Relaxed structures from a DFT study of an interstitial O2 molecule in amorphous In-Ga oxide (In:Ga = 2:1)

They can include metastable forms and reference structures, such as a clean host or a free molecule. Learned potentials proposed many of the starting structures, and made any amorphous part.

A periodic cell (Ga24In48O110, net moment 2 μB), relaxed in r2SCAN:
182
Lattice="13.2815 0 0 0 13.2815 0 0 0 13.2815" pbc="T T T"
O 3.289 0.604 0.129
O 9.982 8.383 0.062
Ga 7.02 12.081 0.14
O 5.399 3.929 0.231
O 8.269 4.917 0.177
In 0.239 11.281 0.243
Ga 1.692 1.575 0.329
In 8.604 1.561 0.311
In 9.933 6.236 0.283
In 3.629 11.957 0.356
O 8.72 12.768 0.431
In 4.884 1.873 0.516
Ga 12.688 4.271 0.638
In 3.228 4.883 0.584
O 6.955 7.655 0.591
In 3.273 8.64 0.633
In 12.037 0.939 0.748
O 0.088 2.565 0.706
O 4.358 6.687 0.708
O 0.66 13.255 0.683
O 2.195 10.611 0.917
O 2.85 2.893 1.224
O 5.476 12.081 1.176
Ga 6.928 4.322 1.279
O 12.243 6.948 1.314
O 10.399 1.99 1.382
In 8.469 8.761 1.54
O 7.521 2.622 1.735
O 7.651 10.714 1.679
O 11.515 12.407 1.697
In 11.784 8.88 1.872
O 4.749 9.232 1.91
In 9.482 11.823 2.195
O 11.994 4.414 2.34
O 9.648 6.888 2.275
In 5.596 7.337 2.38
O 2.062 8.146 2.361
O 13.156 10.487 2.442
O 2.538 5.151 2.508
O 5.035 1.46 2.566
O 10.055 9.753 2.642
O 6.627 5.464 2.678
In 5.774 10.786 2.803
In 1.906 10.165 3.006
O 8.772 0.212 3.241
In 6.981 1.204 3.2
In 10.74 2.945 3.162
Ga 2.707 3.319 3.161
Ga 12.325 11.955 3.346
In 11.45 6.094 3.387
Ga 2.58 6.734 3.425
O 7.249 8.231 3.385
O 2.309 1.366 3.452
O 3.575 11.427 3.576
In 3.961 0.166 3.781
In 8.279 6.314 3.752
O 9.66 4.691 3.942
O 4.334 6.939 4.024
O 11.944 8.042 3.965
O 6.154 12.636 3.999
O 12.284 1.74 4.072
O 10.68 11.714 4.207
O 1.226 3.448 4.312
O 4.198 3.749 4.288
O 0.403 12.588 4.396
Ga 0.809 1.484 4.486
O 1.389 6.551 4.816
O 5.775 10.104 4.807
O 6.949 2.459 4.858
In 10.562 9.549 4.854
O 1.829 9.788 5.042
In 9.627 0.079 5.085
O 9.972 2.233 5.06
Ga 7.324 8.933 5.156
Ga 5.17 2.572 5.323
O 12.277 5.297 5.305
In 5.078 5.472 5.3
O 9.06 7.835 5.259
Ga 0.818 4.852 5.376
In 8.519 3.707 5.501
O 7.231 5.488 5.507
In 0.281 8.235 5.534
O 8.188 10.609 5.471
O 12.598 10.097 5.551
Ga 6.664 11.789 5.552
O 4.476 0.94 5.667
In 3.733 10.655 5.669
Ga 0.638 11.334 5.826
Ga 11.816 1.915 5.913
O 0.431 1.527 6.345
O 11.122 0.307 6.464
O 2.261 12.036 6.502
O 8.109 12.88 6.543
O 5.145 3.684 6.808
O 6.782 8.149 6.766
Ga 11.491 5.762 6.904
O 3.787 5.971 6.869
O 4.089 9.105 6.933
O 10.313 10.056 6.914
O 5.321 11.729 6.866
O 9.769 5.084 6.966
O 11.945 7.609 6.965
O 1.291 4.408 7.106
In 8.317 6.716 7.058
O 11.668 3.209 7.277
Ga 8.873 11.127 7.25
Ga 3.172 7.614 7.4
O 1.373 7.946 7.405
O 8.363 2.865 7.514
In 1.409 0.265 7.739
In 4.756 0.305 7.702
O 13.161 11.908 7.811
In 3.247 4.086 7.866
Ga 10.956 8.82 8.037
O 3.086 1.579 8.075
In 5.816 9.536 8.052
Ga 10.01 3.448 8.151
In 8.359 0.764 8.384
O 7.616 10.534 8.438
In 11.5 13.171 8.405
O 6.307 1.464 8.508
In 0.071 3.38 8.532
In 6.528 3.611 8.453
O 9.649 7.603 8.515
O 7.291 5.648 8.612
O 12.256 5.557 8.62
O 9.708 12.152 8.672
In 0.081 7.341 8.904
O 10.254 1.604 9.016
O 3.945 7.563 9.117
O 13.107 1.062 9.258
O 12.291 9.225 9.325
O 4.719 4.484 9.389
O 1.982 3.409 9.521
In 5.605 6.466 9.474
In 0.452 10.866 9.546
O 4.936 10.513 9.611
O 1.955 12.679 9.704
O 9.922 4.12 9.868
O 2.227 9.97 9.905
O 4.495 13.215 9.878
O 6.562 8.367 10.018
Ga 3.448 11.547 10.126
In 2.968 1.491 10.237
O 1.422 6.535 10.235
In 8.513 7.845 10.223
O 7.841 0.016 10.277
In 8.298 11.306 10.257
O 6.752 3.288 10.61
O 12.668 3.757 10.567
In 11.322 5.484 10.647
O 9.539 9.637 10.589
In 2.786 8.124 10.697
In 6.158 1.09 10.78
In 10.916 2.402 10.903
Ga 0.185 0.398 11.046
In 1.415 4.603 11.121
O 12.188 7.287 11.245
Ga 5.023 4.09 11.327
O 9.354 6.317 11.339
Ga 5.483 9.974 11.285
In 8.28 4.42 11.418
O 13.259 11.83 11.383
O 4.48 2.277 11.47
O 6.093 5.787 11.455
O 10.281 12.246 11.543
O 1.454 1.585 11.68
In 11.137 9.051 11.702
O 3.368 4.884 11.821
O 11.879 0.914 11.91
O 9.156 2.546 11.924
O 6.97 10.899 11.925
O 3.986 11.072 11.863
O 4.638 8.455 11.997
O 10.708 11.512 12.406
O 1.888 8.15 12.533
Ga 5.708 7.064 12.704
O 11.315 4.848 12.769
O 6.523 0.744 12.868
In 0.167 7.202 12.955
O 0.883 5.181 13.118
O 12.578 9.465 13.157

A periodic cell (Ga24In48O110, net moment 2 μB), relaxed in HSE06:
182
Lattice="13.2815 0 0 0 13.2815 0 0 0 13.2815" pbc="T T T"
O 9.912 8.335 0.046
O 8.247 4.885 0.146
Ga 7.013 12.119 0.127
O 3.286 0.613 0.183
O 5.383 3.909 0.243
In 0.265 11.279 0.222
Ga 1.685 1.581 0.325
In 8.635 1.576 0.328
In 9.871 6.221 0.269
In 3.625 11.972 0.364
In 4.893 1.862 0.518
O 8.699 12.793 0.469
Ga 12.683 4.278 0.631
In 3.256 4.871 0.589
O 6.959 7.651 0.59
In 12.034 0.944 0.747
O 0.079 2.568 0.691
O 4.357 6.693 0.699
In 3.269 8.629 0.66
O 0.643 13.252 0.662
O 2.206 10.621 0.921
O 2.837 2.9 1.237
O 5.476 12.04 1.157
Ga 6.921 4.305 1.27
O 12.313 7.002 1.345
O 10.413 2 1.413
In 8.473 8.76 1.555
O 7.5 2.598 1.716
O 7.668 10.707 1.706
O 11.492 12.448 1.737
In 11.838 8.904 1.907
O 4.768 9.223 1.902
In 9.475 11.823 2.214
O 12.004 4.431 2.337
O 9.662 6.859 2.269
In 5.612 7.331 2.369
O 2.091 8.175 2.394
O 13.179 10.516 2.444
O 2.552 5.164 2.497
O 5.051 1.426 2.556
O 6.656 5.47 2.649
O 10.084 9.748 2.624
In 5.781 10.779 2.8
In 1.919 10.188 3.016
In 6.986 1.194 3.207
In 10.772 2.965 3.181
Ga 2.72 3.333 3.162
O 8.761 0.194 3.27
In 11.465 6.111 3.367
Ga 2.594 6.737 3.426
O 7.259 8.215 3.382
Ga 12.319 11.966 3.352
O 2.325 1.38 3.487
O 3.572 11.438 3.594
In 8.291 6.306 3.748
In 3.967 0.169 3.788
O 9.665 4.685 3.949
O 4.355 6.916 4.008
O 11.95 8.045 3.978
O 6.154 12.626 3.995
O 12.312 1.789 4.1
O 10.678 11.698 4.221
O 1.262 3.471 4.335
O 4.227 3.76 4.269
O 0.387 12.588 4.409
Ga 0.831 1.526 4.515
O 6.954 2.465 4.843
O 1.395 6.561 4.809
O 5.766 10.097 4.797
In 10.577 9.541 4.853
O 1.842 9.795 5.042
In 9.637 0.078 5.093
O 9.983 2.229 5.057
O 9.058 7.83 5.249
Ga 7.321 8.929 5.152
Ga 5.178 2.583 5.312
O 12.283 5.302 5.302
In 5.085 5.473 5.304
Ga 0.821 4.872 5.385
In 8.525 3.698 5.492
O 7.234 5.476 5.488
In 0.299 8.237 5.539
O 8.165 10.605 5.482
Ga 6.652 11.78 5.548
O 12.613 10.083 5.571
O 4.485 0.956 5.658
In 3.739 10.649 5.694
Ga 0.646 11.329 5.814
Ga 11.824 1.918 5.927
O 0.439 1.527 6.363
O 11.128 0.312 6.463
O 2.249 12.022 6.519
O 8.126 12.876 6.543
O 5.13 3.678 6.805
O 6.785 8.142 6.754
O 5.305 11.758 6.847
Ga 11.491 5.76 6.9
O 3.8 5.972 6.867
O 11.959 7.597 6.949
O 10.303 10.042 6.899
O 9.772 5.084 6.967
In 8.308 6.708 7.043
O 4.104 9.112 6.975
O 1.294 4.416 7.113
Ga 8.872 11.12 7.244
O 11.673 3.207 7.293
Ga 3.19 7.61 7.418
O 1.391 7.92 7.396
O 8.364 2.863 7.504
In 1.397 0.251 7.746
In 4.751 0.325 7.686
O 13.148 11.91 7.839
In 3.245 4.091 7.864
Ga 10.973 8.81 8.01
O 3.07 1.571 8.076
Ga 10.005 3.449 8.144
In 5.839 9.489 8.091
In 8.353 0.756 8.37
In 6.52 3.601 8.438
O 7.608 10.537 8.428
In 11.491 13.164 8.397
O 6.309 1.466 8.494
In 0.071 3.397 8.538
O 9.643 7.615 8.485
O 7.259 5.619 8.562
O 12.25 5.573 8.627
O 9.711 12.136 8.668
In 0.092 7.337 8.881
O 10.239 1.591 9.004
O 3.916 7.508 9.15
O 13.084 1.052 9.27
O 12.318 9.202 9.281
O 4.713 4.464 9.382
O 1.971 3.423 9.52
In 5.603 6.438 9.471
In 0.443 10.859 9.548
O 4.934 10.492 9.627
O 1.957 12.677 9.687
O 4.495 13.217 9.847
O 9.942 4.1 9.869
O 6.584 8.305 9.939
O 2.218 9.975 9.911
Ga 3.443 11.555 10.095
In 2.967 1.49 10.223
In 8.53 7.837 10.196
In 8.281 11.296 10.235
O 7.817 13.28 10.244
O 1.379 6.572 10.28
O 6.753 3.291 10.601
O 12.664 3.766 10.565
O 9.524 9.634 10.614
In 11.322 5.482 10.659
In 2.778 8.145 10.712
In 6.151 1.082 10.762
In 10.925 2.379 10.873
Ga 0.179 0.394 11.05
In 1.413 4.624 11.114
Ga 5.011 4.08 11.314
O 9.327 6.288 11.303
O 12.141 7.298 11.278
Ga 5.439 10.048 11.334
O 4.485 2.262 11.447
In 8.298 4.379 11.4
O 13.261 11.826 11.373
O 6.041 5.792 11.457
O 10.261 12.255 11.548
O 1.475 1.549 11.675
O 3.35 4.841 11.835
In 11.086 9.029 11.758
O 11.885 0.927 11.918
O 9.187 2.527 11.93
O 6.963 10.925 11.92
O 3.961 11.137 11.852
O 4.648 8.493 12.001
O 10.668 11.567 12.428
O 1.887 8.164 12.553
Ga 5.706 7.086 12.699
O 6.506 0.734 12.846
O 11.302 4.886 12.786
In 0.162 7.199 12.937
O 0.859 5.188 13.095
O 12.529 9.51 13.17

A periodic cell (Ga24In48O110, charge -1, net moment 1 μB), relaxed in r2SCAN:
182
Lattice="13.2815 0 0 0 13.2815 0 0 0 13.2815" pbc="T T T"
O 9.908 8.373 0.056
Ga 7 12.085 0.15
O 3.273 0.618 0.178
O 5.393 3.933 0.219
O 8.269 4.912 0.181
In 0.157 11.292 0.221
Ga 1.674 1.585 0.327
In 8.599 1.556 0.29
In 9.93 6.246 0.272
In 3.581 11.966 0.379
In 4.879 1.882 0.513
O 8.669 12.786 0.509
Ga 12.679 4.276 0.631
In 3.188 4.91 0.571
O 6.937 7.647 0.604
In 12.011 0.925 0.71
O 0.072 2.564 0.699
O 4.339 6.698 0.696
In 3.246 8.651 0.657
O 0.642 13.252 0.661
O 2.154 10.611 0.917
O 2.838 2.917 1.219
O 5.448 12.059 1.171
Ga 6.922 4.319 1.271
O 12.213 6.935 1.308
O 10.392 2.002 1.357
In 8.46 8.759 1.557
O 7.511 2.615 1.718
O 7.642 10.703 1.713
O 11.507 12.454 1.762
In 11.815 8.874 1.912
O 4.735 9.225 1.923
In 9.488 11.815 2.206
O 11.996 4.402 2.34
O 9.638 6.88 2.278
In 5.586 7.328 2.371
O 2.044 8.167 2.392
O 2.536 5.17 2.51
O 13.14 10.508 2.477
O 5.044 1.458 2.564
O 6.611 5.452 2.677
O 10.066 9.744 2.651
In 5.763 10.781 2.807
In 1.885 10.194 3.021
In 10.739 2.928 3.149
Ga 2.706 3.33 3.149
In 6.994 1.191 3.185
O 8.785 0.209 3.267
O 2.314 1.368 3.439
In 11.44 6.084 3.375
Ga 2.575 6.747 3.434
O 7.236 8.218 3.392
Ga 12.316 11.971 3.385
O 3.572 11.428 3.578
In 8.27 6.303 3.743
In 3.965 0.166 3.775
O 9.651 4.675 3.924
O 4.332 6.943 4.027
O 11.95 8.029 3.975
O 6.155 12.632 3.999
O 12.293 1.74 4.063
O 10.673 11.697 4.243
O 1.229 3.452 4.301
O 4.2 3.748 4.274
O 0.411 12.596 4.419
Ga 0.816 1.479 4.474
O 6.955 2.457 4.839
O 1.385 6.55 4.82
O 5.769 10.1 4.811
In 10.566 9.539 4.874
In 9.633 0.073 5.109
O 9.985 2.23 5.058
O 1.84 9.791 5.06
O 9.063 7.825 5.245
Ga 7.323 8.931 5.157
Ga 5.178 2.572 5.304
O 12.27 5.289 5.297
In 5.08 5.467 5.29
Ga 0.811 4.852 5.368
In 8.526 3.696 5.495
O 7.231 5.48 5.496
In 0.285 8.24 5.54
O 8.179 10.604 5.493
O 12.604 10.102 5.553
Ga 6.67 11.792 5.555
O 4.475 0.946 5.658
In 3.747 10.641 5.689
Ga 11.829 1.925 5.902
Ga 0.642 11.342 5.855
O 0.451 1.545 6.331
O 11.155 0.312 6.456
O 2.287 12.047 6.498
O 8.106 12.882 6.546
O 5.155 3.684 6.789
O 6.802 8.157 6.772
O 9.771 5.066 6.939
Ga 11.483 5.777 6.894
O 3.808 5.972 6.868
O 10.288 10.026 6.933
O 5.33 11.736 6.867
In 8.317 6.699 7.038
O 11.945 7.615 6.952
O 4.122 9.113 6.986
O 1.299 4.415 7.095
O 11.679 3.209 7.27
Ga 8.868 11.123 7.283
Ga 3.192 7.615 7.409
O 1.394 7.94 7.391
O 8.37 2.854 7.506
In 1.429 0.288 7.72
In 4.764 0.312 7.692
O 13.186 11.925 7.782
In 3.254 4.074 7.853
O 3.105 1.614 8.059
Ga 10.018 3.443 8.142
Ga 10.942 8.81 8.075
In 5.875 9.546 8.093
In 8.365 0.753 8.393
In 6.532 3.601 8.446
In 11.523 13.194 8.404
O 6.31 1.47 8.496
In 0.071 3.405 8.53
O 9.683 7.514 8.483
O 7.63 10.598 8.51
O 7.286 5.626 8.59
O 12.262 5.561 8.604
O 9.742 12.178 8.647
In 0.085 7.353 8.88
O 10.265 1.615 9.006
O 3.889 7.488 9.144
O 13.132 1.076 9.244
O 12.352 9.235 9.253
O 4.719 4.457 9.383
O 1.979 3.425 9.515
In 5.593 6.444 9.455
In 0.462 10.873 9.522
O 4.921 10.495 9.628
O 1.981 12.694 9.656
O 9.934 4.124 9.856
O 6.563 8.314 9.937
O 2.232 9.978 9.913
O 4.503 13.225 9.859
Ga 3.447 11.559 10.111
In 2.977 1.508 10.221
In 8.512 7.794 10.171
O 7.839 0.023 10.27
O 1.354 6.565 10.285
In 8.474 11.338 10.349
O 9.586 9.539 10.412
O 6.749 3.291 10.614
O 12.667 3.783 10.563
In 11.313 5.517 10.635
In 2.78 8.136 10.714
In 6.162 1.083 10.774
In 10.919 2.406 10.896
Ga 0.199 0.408 11.041
In 1.398 4.613 11.12
Ga 5.021 4.089 11.336
O 9.324 6.29 11.333
O 12.091 7.355 11.255
Ga 5.473 10.05 11.321
In 8.281 4.412 11.419
O 0.07 11.842 11.36
O 4.482 2.271 11.473
O 6.067 5.799 11.453
O 1.476 1.594 11.673
O 10.109 12.121 11.677
O 3.354 4.876 11.811
In 11.063 9.171 11.78
O 11.91 0.94 11.887
O 9.156 2.544 11.911
O 6.995 10.901 11.942
O 3.985 11.145 11.865
O 4.65 8.504 12
O 10.872 11.307 12.373
O 1.904 8.096 12.552
Ga 5.694 7.089 12.695
O 11.309 4.854 12.757
O 6.506 0.74 12.865
In 0.115 7.228 12.914
O 0.869 5.2 13.119
O 12.623 9.403 13.217

A periodic cell (Ga24In48O110, charge -1, net moment 1 μB), relaxed in HSE06:
182
Lattice="13.2815 0 0 0 13.2815 0 0 0 13.2815" pbc="T T T"
O 9.838 8.329 0.034
O 8.243 4.881 0.146
Ga 6.987 12.134 0.121
O 3.267 0.621 0.232
O 5.374 3.912 0.231
In 0.204 11.281 0.195
Ga 1.664 1.584 0.323
In 8.632 1.572 0.309
In 9.861 6.232 0.255
In 3.591 11.974 0.374
In 4.882 1.869 0.512
Ga 12.675 4.281 0.623
In 3.21 4.895 0.576
O 6.937 7.646 0.604
O 8.637 12.815 0.55
O 0.622 13.243 0.642
In 12.005 0.921 0.707
O 0.059 2.562 0.676
O 4.337 6.7 0.691
In 3.246 8.638 0.677
O 2.178 10.619 0.919
O 2.82 2.92 1.23
O 5.455 12.02 1.152
Ga 6.911 4.303 1.262
O 10.407 2.008 1.389
O 12.289 6.988 1.359
In 8.469 8.756 1.574
O 7.493 2.594 1.699
O 7.666 10.689 1.753
O 11.482 12.491 1.802
O 4.747 9.217 1.92
In 11.879 8.902 1.955
In 9.48 11.814 2.221
O 12.008 4.417 2.336
O 9.65 6.85 2.268
In 5.601 7.323 2.364
O 2.071 8.19 2.416
O 2.545 5.178 2.499
O 13.173 10.54 2.481
O 5.06 1.426 2.55
O 6.64 5.458 2.648
O 10.102 9.739 2.633
In 5.775 10.774 2.802
In 1.91 10.211 3.028
In 7.001 1.183 3.19
In 10.772 2.949 3.167
Ga 2.717 3.34 3.152
O 8.773 0.188 3.297
In 11.46 6.104 3.35
Ga 2.587 6.748 3.431
O 7.245 8.199 3.393
Ga 12.312 11.981 3.392
O 2.329 1.38 3.475
O 3.572 11.443 3.594
In 8.283 6.294 3.739
In 3.973 0.171 3.779
O 9.656 4.669 3.93
O 4.349 6.918 4.01
O 11.954 8.033 3.996
O 6.154 12.626 3.994
O 12.32 1.79 4.092
O 1.265 3.471 4.328
O 4.227 3.759 4.255
O 10.674 11.682 4.257
O 0.392 12.604 4.438
Ga 0.836 1.516 4.505
O 6.959 2.464 4.825
O 1.39 6.561 4.812
O 5.764 10.097 4.801
In 10.579 9.534 4.873
In 9.646 0.071 5.115
O 9.994 2.228 5.055
O 1.854 9.801 5.058
O 9.06 7.822 5.238
Ga 7.323 8.928 5.153
Ga 5.186 2.583 5.294
O 12.276 5.294 5.292
In 5.084 5.469 5.296
Ga 0.815 4.871 5.376
In 8.532 3.689 5.486
O 7.232 5.471 5.479
In 0.305 8.244 5.543
O 8.159 10.6 5.508
Ga 6.662 11.786 5.549
O 4.484 0.962 5.649
O 12.621 10.09 5.568
In 3.752 10.642 5.708
Ga 0.646 11.344 5.848
Ga 11.836 1.931 5.917
O 0.457 1.545 6.353
O 11.16 0.32 6.455
O 2.276 12.036 6.515
O 8.124 12.879 6.545
O 5.136 3.68 6.786
O 6.805 8.154 6.763
O 5.317 11.765 6.848
O 9.774 5.067 6.943
Ga 11.483 5.771 6.889
O 3.82 5.976 6.87
O 11.961 7.601 6.94
O 10.286 10.018 6.919
In 8.307 6.694 7.027
O 4.137 9.12 7.012
O 1.3 4.427 7.104
O 11.683 3.211 7.287
Ga 8.868 11.115 7.279
Ga 3.212 7.617 7.426
O 1.413 7.922 7.381
O 8.369 2.859 7.497
In 1.417 0.276 7.729
In 4.757 0.333 7.677
O 13.175 11.922 7.803
In 3.248 4.082 7.855
Ga 10.961 8.797 8.043
O 3.087 1.608 8.064
Ga 10.011 3.446 8.138
In 5.896 9.517 8.117
In 8.358 0.749 8.376
In 6.521 3.595 8.43
In 11.514 13.185 8.395
O 6.309 1.475 8.479
In 0.067 3.429 8.538
O 7.253 5.606 8.546
O 9.669 7.536 8.457
O 7.63 10.594 8.507
O 12.255 5.575 8.612
O 9.746 12.167 8.642
In 0.099 7.345 8.853
O 10.249 1.606 8.991
O 3.87 7.453 9.171
O 12.373 9.21 9.215
O 13.105 1.058 9.258
O 4.711 4.445 9.376
O 1.963 3.439 9.518
In 5.59 6.424 9.456
In 0.453 10.86 9.52
O 4.921 10.479 9.636
O 1.979 12.69 9.645
O 4.498 13.228 9.828
O 9.957 4.106 9.86
O 6.584 8.264 9.887
O 2.226 9.981 9.912
Ga 3.445 11.563 10.082
O 7.814 0.011 10.232
In 2.971 1.506 10.21
In 8.53 7.793 10.155
O 1.325 6.598 10.307
In 8.467 11.338 10.332
O 9.566 9.538 10.456
O 6.747 3.295 10.602
O 12.663 3.793 10.566
In 6.152 1.077 10.75
In 11.314 5.519 10.655
In 2.773 8.155 10.724
In 10.927 2.379 10.865
Ga 0.191 0.392 11.043
In 1.393 4.643 11.113
Ga 5.006 4.082 11.322
O 9.297 6.26 11.298
O 12.049 7.366 11.299
Ga 5.446 10.1 11.35
O 4.483 2.259 11.448
In 8.299 4.37 11.397
O 0.065 11.825 11.351
O 6.013 5.803 11.455
O 1.492 1.545 11.67
O 10.083 12.11 11.68
O 3.334 4.834 11.826
In 11.018 9.166 11.837
O 3.967 11.19 11.848
O 11.908 0.941 11.89
O 9.187 2.527 11.918
O 6.984 10.932 11.934
O 4.656 8.532 12.005
O 10.824 11.317 12.381
O 1.9 8.114 12.564
Ga 5.689 7.105 12.694
O 6.483 0.732 12.835
O 11.295 4.895 12.78
In 0.107 7.237 12.914
O 0.844 5.212 13.098
O 12.595 9.434 13.233

A periodic cell (Ga24In48O110, charge -2), relaxed in r2SCAN:
182
Lattice="13.2815 0 0 0 13.2815 0 0 0 13.2815" pbc="T T T"
O 10.065 8.472 0.029
Ga 6.993 12.077 0.132
O 5.636 3.803 0.169
O 8.418 4.846 0.225
In 10.008 6.257 0.209
In 8.669 1.449 0.336
Ga 1.784 1.988 0.313
O 8.766 12.629 0.306
O 3.124 0.763 0.422
In 12.114 0.528 0.472
In 4.901 1.877 0.604
Ga 12.508 3.974 0.576
In 2.845 5.282 0.558
O 7.024 7.606 0.579
In 3.39 12.07 0.587
O 0.035 2.258 0.839
O 4.449 6.646 0.802
O 2.121 10.421 0.782
In 3.236 8.611 0.909
O 5.406 12.067 1.046
O 12.057 6.735 1.097
O 10.564 1.798 1.224
O 2.869 3.24 1.25
Ga 7.06 4.252 1.3
In 8.46 8.765 1.497
In 11.745 8.74 1.674
O 7.569 10.7 1.727
O 11.411 12.307 1.662
O 7.675 2.559 1.812
O 4.906 9.148 1.925
O 9.586 6.871 2.214
In 9.393 11.773 2.173
O 11.912 4.242 2.275
In 5.684 7.245 2.424
O 13.01 10.2 2.469
O 2.541 5.443 2.618
O 10.037 9.673 2.597
O 4.955 1.483 2.673
O 6.722 5.409 2.676
O 2.157 8.375 2.741
In 5.58 10.885 2.769
O 3.373 11.727 2.863
In 10.697 2.725 3.066
In 1.712 10.44 3.069
O 8.706 0.175 3.234
In 6.907 1.166 3.231
Ga 2.802 3.57 3.164
Ga 12.162 11.666 3.219
In 11.38 5.943 3.304
O 2.324 1.623 3.505
O 7.24 8.195 3.542
Ga 2.706 6.921 3.687
In 8.332 6.29 3.785
O 11.961 7.872 3.771
O 9.677 4.569 3.865
In 3.724 0.174 4.021
O 6.027 12.618 4.019
O 12.345 1.79 4.105
O 0.384 12.287 4.053
O 4.488 7.024 4.189
O 10.534 11.621 4.163
O 1.262 3.75 4.271
O 4.224 3.943 4.355
Ga 0.852 1.924 4.506
In 10.421 9.333 4.73
O 6.984 2.517 4.81
O 5.357 10.197 4.818
O 9.978 2.097 5.016
O 1.543 6.728 5.138
In 9.611 13.26 5.098
Ga 6.764 8.993 5.152
O 1.73 9.956 5.243
Ga 5.224 2.704 5.271
O 12.31 5.331 5.258
O 9.37 7.499 5.261
In 0.145 8.269 5.329
O 12.39 10.035 5.371
In 8.59 3.661 5.478
Ga 0.837 5.016 5.479
O 7.267 5.448 5.521
In 5.143 5.595 5.529
O 7.873 10.491 5.536
Ga 0.418 11.345 5.641
Ga 6.496 11.786 5.581
O 4.655 1.058 5.695
O 2.495 12.548 5.785
Ga 11.812 1.795 5.915
O 0.497 1.591 6.322
In 3.482 10.78 6.31
O 11.164 0.18 6.497
O 8.085 12.814 6.537
O 6.685 8.079 6.739
O 5.179 3.746 6.838
Ga 11.448 5.791 6.821
O 11.993 7.603 6.829
O 10.151 9.968 6.783
O 9.773 5.019 6.938
In 8.312 6.704 7.003
O 5.317 11.774 7.015
O 1.317 4.428 7.139
O 3.784 6.062 7.08
O 4.122 9.031 7.127
O 11.686 3.165 7.195
Ga 8.761 11.053 7.242
O 0.068 11.824 7.42
O 8.419 2.787 7.47
In 1.577 0.144 7.58
In 4.864 0.419 7.712
Ga 3.084 7.658 7.693
In 3.286 4.1 7.905
O 1.368 8.329 7.925
Ga 10.933 8.765 7.865
O 3.115 1.531 8.079
Ga 10.061 3.382 8.097
In 5.833 9.451 8.279
In 8.458 0.693 8.391
In 0.149 3.097 8.39
O 2.574 11.447 8.374
In 6.606 3.6 8.489
O 7.238 5.63 8.549
O 12.165 5.593 8.547
O 9.634 7.579 8.456
O 7.561 10.533 8.524
In 11.62 12.989 8.49
O 6.434 1.485 8.563
O 9.71 12.068 8.642
In 0.773 10.378 8.914
O 0.043 0.98 9.05
O 10.36 1.515 8.96
In 13.244 7.276 9.097
O 12.218 9.182 9.139
O 2.015 3.387 9.441
O 3.749 7.412 9.421
O 4.732 4.376 9.46
In 5.525 6.359 9.507
O 4.622 0.002 9.839
O 9.827 4.019 9.815
O 4.732 10.374 9.783
O 6.545 8.182 9.892
Ga 3.472 11.798 10.071
O 12.721 11.83 10.145
In 8.51 7.771 10.19
O 7.918 0.008 10.322
In 3.022 1.596 10.27
In 8.325 11.3 10.328
O 12.607 3.647 10.361
O 2.012 13.024 10.415
In 11.247 5.368 10.516
O 1.154 6.421 10.605
O 6.76 3.302 10.661
O 9.41 9.586 10.665
In 6.249 1.124 10.84
O 1.515 9.683 10.799
In 10.897 2.334 10.857
Ga 0.397 0.367 11.096
O 11.961 7.246 11.071
In 2.668 7.921 11.055
In 1.334 4.283 11.17
O 9.305 6.237 11.322
O 12.134 11.161 11.321
Ga 5.037 4.076 11.522
In 8.32 4.32 11.502
O 6.003 5.824 11.519
In 11.211 9.19 11.542
Ga 5.205 10.2 11.536
O 4.519 2.223 11.571
O 11.951 0.822 11.681
O 1.455 2.095 11.744
O 9.14 2.405 11.894
O 3.305 4.8 11.88
O 6.861 10.921 11.925
O 3.794 11.36 11.93
O 4.543 8.56 12.168
In 0.699 10.728 12.511
O 11.253 4.637 12.618
In 0.033 6.957 12.714
Ga 5.68 7.135 12.745
O 6.568 0.756 12.939
O 0.602 12.785 12.886
O 2.055 7.385 13.013
O 12.767 9.099 13.016
O 0.712 4.904 13.139
